Relaxed surfaces of ZrNHfC (P4/mmm)

Miller indices refer to the conventional cell with roughly a = 3.3 Å, c = 4.6 Å. A slab's termination, or an adsorbate's site, needn't be the most stable one. Unless it was free, the lattice is the bulk crystal's, which may come from another functional.

A (001) slab (3 C, 3 Hf, 3 N and 3 Zr atoms), relaxed in r2SCAN with the first 4 atoms held:
12
Lattice="3.2625 0 0 0 3.2625 0 0 0 26.5395" pbc="T T F"
C 0 0 12.116
Hf 1.631 1.631 12.116
Zr 0 0 14.424
N 1.631 1.631 14.424
C 0 0 7.504
Hf 1.631 1.631 7.594
Zr 0 0 9.817
N 1.631 1.631 9.77
Hf 1.631 1.631 16.704
C 0 0 16.763
Zr 0 0 18.931
N 1.631 1.631 19.03

A (110) slab (7 C, 7 Hf, 7 N and 7 Zr atoms), relaxed in r2SCAN:
28
Lattice="4.6158 0 0 0 4.6138 0 0 0 28.8414" pbc="T T F"
C 2.308 0 7.47
N 0 2.307 7.534
Zr 0 0 7.608
Hf 2.308 2.307 7.602
N 0 0 9.772
Hf 2.308 0 9.841
Zr 0 2.307 9.849
C 2.308 2.307 9.767
Zr 0 0 12.089
C 2.308 0 12.121
N 0 2.307 12.147
Hf 2.308 2.307 12.12
N 0 0 14.421
Hf 2.308 0 14.421
Zr 0 2.307 14.421
C 2.308 2.307 14.421
C 2.308 0 16.721
N 0 2.307 16.694
Hf 2.308 2.307 16.721
Zr 0 0 16.753
Hf 2.308 0 19.001
Zr 0 2.307 18.992
N 0 0 19.07
C 2.308 2.307 19.075
Zr 0 0 21.233
Hf 2.308 2.307 21.24
N 0 2.307 21.307
C 2.308 0 21.371
